Relaxed structures: P4/nmm TaMoN(001) on P63/mmc MoS2(0001)

7 cells of TaMoN(001) on 8 of MoS2(0001), with [100] along [11-20]; the film is strained by +3.4% and +2.3% in the plane and −1.6% along its normal. The learned potential PET-MAD placed the film on the substrate, for up to three pairs of terminations. DFT then relaxed up to 6 Å on each side of the interface, with the rest of the substrate held and the rest of the film rigid, and the same atoms of each slab alone.

The interface (60 Mo, 28 N, 64 S and 28 Ta atoms), relaxed in r2SCAN+rVV10:
180
Lattice="3.1748 0 0 0 21.9954 0 0 0 51.2" pbc="T T F"
S 1.586 0.918 6.758
S 3.174 3.667 6.758
S 1.586 6.417 6.758
S 3.174 9.166 6.758
S 1.586 11.916 6.758
S 3.174 14.665 6.758
S 1.586 17.414 6.758
S 3.173 20.164 6.758
Mo 3.173 1.833 8.313
Mo 1.585 4.583 8.313
Mo 3.173 7.332 8.313
Mo 1.585 10.082 8.313
Mo 3.173 12.831 8.313
Mo 1.585 15.58 8.313
Mo 3.173 18.33 8.313
Mo 1.585 21.079 8.313
S 1.585 0.918 9.869
S 3.173 3.668 9.869
S 1.585 6.417 9.869
S 3.173 9.167 9.869
S 1.585 11.916 9.869
S 3.173 14.665 9.869
S 1.585 17.415 9.869
S 3.173 20.164 9.869
S 0 1.833 12.919
S 1.587 4.582 12.919
S 0 7.332 12.919
S 1.587 10.081 12.919
S 0 12.831 12.919
S 1.587 15.58 12.919
S 0 18.329 12.919
S 1.587 21.079 12.919
Mo 1.587 0.916 14.474
Mo 0 3.666 14.474
Mo 1.587 6.415 14.474
Mo 0 9.165 14.474
Mo 1.587 11.914 14.474
Mo 0 14.664 14.474
Mo 1.587 17.413 14.474
Mo 0 20.163 14.474
S 0 1.833 16.03
S 1.587 4.582 16.03
S 0 7.332 16.03
S 1.587 10.081 16.03
S 0 12.831 16.03
S 1.587 15.58 16.03
S 0 18.329 16.03
S 1.587 21.079 16.03
S 1.587 0.916 19.12
S 0 3.666 19.12
S 1.587 6.415 19.12
S 0 9.165 19.12
S 1.587 11.914 19.12
S 0 14.664 19.12
S 1.587 17.413 19.12
S 0 20.163 19.12
Mo 0 1.833 20.676
Mo 1.587 4.582 20.676
Mo 0 7.332 20.676
Mo 1.587 10.081 20.676
Mo 0 12.831 20.676
Mo 1.587 15.58 20.676
Mo 0 18.329 20.676
Mo 1.587 21.079 20.676
S 1.587 0.916 22.231
S 0 3.666 22.231
S 1.587 6.415 22.231
S 0 9.165 22.231
S 1.587 11.914 22.231
S 0 14.664 22.231
S 1.587 17.413 22.231
S 0 20.163 22.231
S 1.583 10.083 25.038
S 3.151 7.264 25.153
S 3.147 12.892 25.151
S 1.601 4.517 25.399
S 1.599 15.617 25.393
S 3.086 1.822 25.595
S 3.091 18.331 25.596
S 1.628 21.078 25.654
Mo 3.171 9.174 26.598
Mo 1.554 11.872 26.638
Mo 1.567 6.468 26.783
Mo 0.024 14.579 26.872
Mo 0.013 3.761 27.038
Mo 1.489 17.305 27.093
Mo 1.488 0.953 27.176
Mo 0.056 20.13 27.194
S 1.595 10.049 28.149
S 3.129 7.488 28.262
S 3.126 12.636 28.256
S 1.652 4.829 28.534
S 1.642 15.338 28.519
S 3.021 1.996 28.676
S 3.029 18.193 28.673
S 1.692 21.094 28.731
N 0.737 0.668 31.115
N 0.719 3.798 31.09
N 0.716 6.95 31.071
N 0.732 10.103 31.054
N 0.715 13.257 31.064
N 0.725 16.412 31.086
N 0.732 19.544 31.114
Ta 2.433 2.223 31.316
Ta 2.213 5.354 31.301
Ta 2.341 8.517 31.341
Ta 2.357 11.69 31.34
Ta 2.203 14.849 31.299
Ta 2.441 17.983 31.313
Ta 2.202 21.101 31.327
Mo 0.729 0.674 33.204
Mo 0.719 3.814 33.187
Mo 0.728 6.951 33.179
Mo 0.72 10.103 33.176
Mo 0.727 13.256 33.177
Mo 0.722 16.392 33.184
Mo 0.728 19.529 33.203
Mo 2.297 2.249 34.636
Mo 2.321 5.39 34.629
Mo 2.308 8.532 34.626
Mo 2.306 11.675 34.625
Mo 2.323 14.815 34.628
Mo 2.297 17.954 34.635
Mo 2.329 21.099 34.64
Ta 0.724 0.676 36.453
Ta 0.724 3.818 36.453
Ta 0.724 6.96 36.453
Ta 0.724 10.103 36.453
Ta 0.724 13.245 36.453
Ta 0.724 16.387 36.453
Ta 0.724 19.529 36.453
N 2.311 2.247 36.787
N 2.311 5.389 36.787
N 2.311 8.531 36.787
N 2.311 11.674 36.787
N 2.311 14.816 36.787
N 2.311 17.958 36.787
N 2.311 21.1 36.787
N 0.724 0.676 38.667
N 0.724 3.818 38.667
N 0.724 6.96 38.667
N 0.724 10.103 38.667
N 0.724 13.245 38.667
N 0.724 16.387 38.667
N 0.724 19.529 38.667
Ta 2.312 2.247 39.002
Ta 2.312 5.389 39.002
Ta 2.312 8.531 39.002
Ta 2.312 11.674 39.002
Ta 2.312 14.816 39.002
Ta 2.312 17.958 39.002
Ta 2.312 21.1 39.002
Mo 0.717 0.671 40.821
Mo 0.717 3.813 40.821
Mo 0.717 6.956 40.821
Mo 0.717 10.098 40.821
Mo 0.717 13.24 40.821
Mo 0.717 16.382 40.821
Mo 0.717 19.525 40.821
Mo 2.307 2.242 42.274
Mo 2.307 5.384 42.274
Mo 2.307 8.527 42.274
Mo 2.307 11.669 42.274
Mo 2.307 14.811 42.274
Mo 2.307 17.953 42.274
Mo 2.307 21.095 42.274
Ta 0.721 0.669 44.066
Ta 0.721 3.811 44.066
Ta 0.721 6.954 44.066
Ta 0.721 10.096 44.066
Ta 0.721 13.238 44.066
Ta 0.721 16.38 44.066
Ta 0.721 19.522 44.066
N 2.307 2.24 44.433
N 2.307 5.383 44.433
N 2.307 8.525 44.433
N 2.307 11.667 44.433
N 2.307 14.809 44.433
N 2.307 17.951 44.433
N 2.307 21.094 44.433

The strained slab of P4/nmm TaMoN(001) alone (28 Mo, 28 N and 28 Ta atoms), relaxed in r2SCAN+rVV10:
84
Lattice="3.1748 0 0 0 21.9954 0 0 0 26.88" pbc="T T F"
N 0.712 0.681 6.731
N 0.712 3.823 6.731
N 0.712 6.965 6.731
N 0.712 10.107 6.731
N 0.712 13.249 6.731
N 0.712 16.392 6.731
N 0.712 19.534 6.731
Ta 2.301 2.252 7.109
Ta 2.301 5.395 7.109
Ta 2.301 8.537 7.109
Ta 2.301 11.679 7.109
Ta 2.301 14.821 7.109
Ta 2.301 17.963 7.109
Ta 2.301 21.106 7.109
Mo 0.712 0.681 8.892
Mo 0.711 3.823 8.892
Mo 0.711 6.965 8.892
Mo 0.711 10.107 8.892
Mo 0.711 13.25 8.892
Mo 0.712 16.392 8.892
Mo 0.711 19.534 8.892
Mo 2.299 2.252 10.347
Mo 2.299 5.395 10.347
Mo 2.299 8.537 10.347
Mo 2.299 11.679 10.347
Mo 2.299 14.821 10.347
Mo 2.299 17.963 10.347
Mo 2.299 21.106 10.347
Ta 0.712 0.682 12.166
Ta 0.712 3.824 12.166
Ta 0.712 6.967 12.166
Ta 0.712 10.109 12.166
Ta 0.712 13.251 12.166
Ta 0.712 16.393 12.166
Ta 0.712 19.535 12.166
N 2.299 2.253 12.5
N 2.299 5.395 12.5
N 2.299 8.538 12.5
N 2.299 11.68 12.5
N 2.299 14.822 12.5
N 2.299 17.964 12.5
N 2.299 21.106 12.5
N 0.712 0.682 14.38
N 0.712 3.825 14.38
N 0.712 6.967 14.38
N 0.712 10.109 14.38
N 0.712 13.251 14.38
N 0.712 16.393 14.38
N 0.712 19.536 14.38
Ta 2.3 2.253 14.715
Ta 2.3 5.395 14.715
Ta 2.3 8.538 14.715
Ta 2.3 11.68 14.715
Ta 2.3 14.822 14.715
Ta 2.3 17.964 14.715
Ta 2.3 21.106 14.715
Mo 0.705 0.677 16.534
Mo 0.705 3.82 16.534
Mo 0.705 6.962 16.534
Mo 0.705 10.104 16.534
Mo 0.705 13.246 16.534
Mo 0.705 16.389 16.534
Mo 0.705 19.531 16.534
Mo 2.295 2.248 17.988
Mo 2.295 5.391 17.988
Mo 2.295 8.533 17.988
Mo 2.295 11.675 17.988
Mo 2.295 14.817 17.988
Mo 2.295 17.959 17.988
Mo 2.295 21.102 17.988
Ta 0.709 0.675 19.779
Ta 0.709 3.818 19.779
Ta 0.709 6.96 19.779
Ta 0.709 10.102 19.779
Ta 0.709 13.244 19.779
Ta 0.709 16.386 19.779
Ta 0.709 19.529 19.779
N 2.295 2.247 20.146
N 2.295 5.389 20.146
N 2.295 8.531 20.146
N 2.295 11.673 20.146
N 2.295 14.816 20.146
N 2.295 17.958 20.146
N 2.295 21.1 20.146
